Relaxed crystal structures

Ni3RhAs8 (P2/m), relaxed in r2SCAN:
{"group": "P2/m", "cell": {"a": 4.847, "b": 3.524, "c": 11.688, "beta": 90.07}, "sites": [["Ni", "1a", 0, 0, 0], ["Ni", "2n", 0.4989, 0.5, 0.7542], ["Rh", "1c", 0, 0, 0.5], ["As", "2m", 0.2043, 0, 0.6904], ["As", "2m", 0.2007, 0, 0.1835], ["As", "2n", 0.2978, 0.5, 0.9366], ["As", "2n", 0.3106, 0.5, 0.4312]]}

NiRh2Te4 (C2/m), relaxed in r2SCAN:
{"group": "I2/m", "cell": {"a": 6.918, "b": 3.995, "c": 10.988, "beta": 91}, "sites": [["Ni", "2a", 0, 0, 0], ["Rh", "4i", 0.988, 0, 0.2571], ["Te", "4i", 0.3386, 0, 0.371], ["Te", "4i", 0.3331, 0, 0.877]]}

NiRh2Te6 (P-31m), relaxed in r2SCAN:
{"group": "P-31m", "cell": {"a": 6.829, "c": 5.438}, "sites": [["Ni", "1a", 0, 0, 0], ["Rh", "2c", "1/3", "2/3", 0], ["Te", "6k", 0.3269, 0, 0.2418]]}

Ni3RhSb8 (P2/m), relaxed in r2SCAN:
{"group": "P2/m", "cell": {"a": 5.218, "b": 3.878, "c": 12.746, "beta": 89.96}, "sites": [["Ni", "1a", 0, 0, 0], ["Ni", "2n", 0.4994, 0.5, 0.7536], ["Rh", "1c", 0, 0, 0.5], ["Sb", "2m", 0.2222, 0, 0.6842], ["Sb", "2m", 0.2191, 0, 0.179], ["Sb", "2n", 0.2812, 0.5, 0.9314], ["Sb", "2n", 0.2914, 0.5, 0.427]]}

NiRhSb2Te2 (P21), relaxed in r2SCAN:
{"group": "P2_1", "cell": {"a": 6.386, "b": 6.414, "c": 6.411, "beta": 89.52}, "sites": [["Ni", "2a", 0.0014, 0, 0.7519], ["Rh", "2a", 0.5025, 0.4963, 0.7483], ["Sb", "2a", 0.6309, 0.6257, 0.3767], ["Sb", "2a", 0.1273, 0.8674, 0.1197], ["Te", "2a", 0.3682, 0.373, 0.1246], ["Te", "2a", 0.8742, 0.13, 0.3808]]}

NiRhBi6 (Pmc21), relaxed in r2SCAN:
{"group": "Pmc2_1", "cell": {"a": 4.132, "b": 11.657, "c": 9.23}, "sites": [["Ni", "2a", 0, 0.2737, 0.087], ["Rh", "2b", 0.5, 0.2281, 0.9101], ["Bi", "2a", 0, 0.6479, 0.2837], ["Bi", "2b", 0.5, 0.8515, 0.6974], ["Bi", "2a", 0, 0.3531, 0.3547], ["Bi", "2b", 0.5, 0.1467, 0.6297], ["Bi", "2a", 0, 0.93, 0.4085], ["Bi", "2b", 0.5, 0.5736, 0.5778]]}

NiRhSn4 (P4/mmm), relaxed in r2SCAN:
{"group": "P4/mmm", "cell": {"a": 4.445, "c": 6.26}, "sites": [["Ni", "1a", 0, 0, 0], ["Rh", "1d", 0.5, 0.5, 0.5], ["Sn", "4i", 0, 0.5, 0.2446]]}

NiRhSb3Te (P21), relaxed in r2SCAN:
{"group": "P2_1", "cell": {"a": 6.355, "b": 6.371, "c": 6.374, "beta": 89.71}, "sites": [["Ni", "2a", 0.001, 0, 0.7504], ["Rh", "2a", 0.4994, 0.4981, 0.7482], ["Sb", "2a", 0.6329, 0.6253, 0.3784], ["Sb", "2a", 0.1233, 0.8679, 0.1223], ["Te", "2a", 0.3679, 0.375, 0.1258], ["Sb", "2a", 0.8751, 0.1342, 0.3811]]}

NiRhSb2Te2 (Pm), relaxed in r2SCAN:
{"group": "Pm", "cell": {"a": 5.35, "b": 4.001, "c": 6.361, "beta": 90.81}, "sites": [["Ni", "1a", 0, 0, 0], ["Rh", "1b", 0.4934, 0.5, 0.5006], ["Sb", "1a", 0.2184, 0, 0.361], ["Te", "1a", 0.7894, 0, 0.6347], ["Sb", "1b", 0.272, 0.5, 0.8667], ["Te", "1b", 0.7182, 0.5, 0.1296]]}

NiRh2Sb3Te3 (Pmn21), relaxed in r2SCAN:
{"group": "Pmn2_1", "cell": {"a": 4.013, "b": 5.354, "c": 19.155}, "sites": [["Ni", "2a", 0, 0.7512, 0], ["Rh", "2a", 0, 0.7462, 0.3347], ["Rh", "2a", 0, 0.7625, 0.6656], ["Sb", "2a", 0, 0.9638, 0.1196], ["Sb", "2a", 0, 0.9741, 0.4557], ["Sb", "2a", 0, 0.9805, 0.7886], ["Te", "2a", 0, 0.5476, 0.8787], ["Te", "2a", 0, 0.5294, 0.2097], ["Te", "2a", 0, 0.5353, 0.5429]]}

NiRh2Sb2Te4 (Pmn21), relaxed in r2SCAN:
{"group": "Pmn2_1", "cell": {"a": 4.036, "b": 5.372, "c": 19.224}, "sites": [["Ni", "2a", 0, 0.7476, 0], ["Rh", "2a", 0, 0.7493, 0.3346], ["Rh", "2a", 0, 0.7623, 0.6667], ["Sb", "2a", 0, 0.967, 0.119], ["Sb", "2a", 0, 0.9798, 0.4575], ["Te", "2a", 0, 0.9717, 0.7898], ["Te", "2a", 0, 0.5301, 0.8811], ["Te", "2a", 0, 0.5328, 0.2091], ["Te", "2a", 0, 0.5383, 0.5437]]}

NiRhBi6 (C2/m), relaxed in r2SCAN:
{"group": "I2/m", "cell": {"a": 9.646, "b": 9.661, "c": 9.639, "beta": 90.12}, "sites": [["Ni", "4f", 0.25, 0.25, 0.75], ["Rh", "4e", 0.25, 0.25, 0.25], ["Bi", "8j", 0.9965, 0.3338, 0.1598], ["Bi", "8j", 0.3341, 0.1597, 0.9965], ["Bi", "4i", 0.1563, 0, 0.337], ["Bi", "4i", 0.8374, 0, 0.3315]]}

NiRhSb2Te2 (P-1), relaxed in PBEsol:
{"group": "P-1", "cell": {"a": 6.62, "b": 6.305, "c": 6.606, "alpha": 89.52, "beta": 106.27, "gamma": 90.5}, "sites": [["Ni", "2i", 0.2518, 0.0012, 0.2507], ["Rh", "2i", 0.2501, 0.4954, 0.7483], ["Te", "2i", 0.1483, 0.6376, 0.3563], ["Te", "2i", 0.1384, 0.8668, 0.8615], ["Sb", "2i", 0.3647, 0.3586, 0.1399], ["Sb", "2i", 0.3647, 0.1317, 0.6361]]}

NiRh2Sb3Te3 (P21/c), relaxed in r2SCAN:
{"group": "P2_1/c", "cell": {"a": 6.683, "b": 19.158, "c": 6.69, "beta": 105.92}, "sites": [["Ni", "4e", 0.2496, 0.001, 0.2465], ["Rh", "4e", 0.2472, 0.3345, 0.2537], ["Rh", "4e", 0.2542, 0.6656, 0.2461], ["Te", "4e", 0.1493, 0.8796, 0.3489], ["Te", "4e", 0.1414, 0.2098, 0.3565], ["Sb", "4e", 0.1376, 0.5442, 0.3638], ["Sb", "4e", 0.3596, 0.1202, 0.1388], ["Te", "4e", 0.358, 0.457, 0.1438], ["Sb", "4e", 0.3662, 0.7886, 0.1317]]}

NiRh2Sb3Te3 (P212121), relaxed in r2SCAN:
{"group": "P2_12_12_1", "cell": {"a": 19.227, "b": 6.434, "c": 6.428}, "sites": [["Ni", "4a", 0.0005, 0.0002, 0.0019], ["Rh", "4a", 0.3349, 0.0034, 0.0056], ["Rh", "4a", 0.6666, 0.0023, -0.0016], ["Sb", "4a", 0.209, 0.6262, 0.6305], ["Sb", "4a", 0.5421, 0.6324, 0.6272], ["Sb", "4a", 0.8769, 0.6267, 0.6242], ["Te", "4a", 0.1227, 0.3736, 0.3765], ["Te", "4a", 0.4583, 0.37, 0.3713], ["Te", "4a", 0.7914, 0.3734, 0.3703]]}

NiRh2Sb3Te3 (Pmn21), relaxed in r2SCAN:
{"group": "Pmn2_1", "cell": {"a": 12.058, "b": 5.344, "c": 6.39}, "sites": [["Ni", "2a", 0, 0.7531, 0], ["Rh", "4b", 0.3336, 0.7531, 0.0002], ["Sb", "2a", 0, 0.9715, 0.3609], ["Sb", "4b", 0.3341, 0.9743, 0.3659], ["Te", "2a", 0, 0.5428, 0.6353], ["Te", "4b", 0.3356, 0.5327, 0.6286]]}
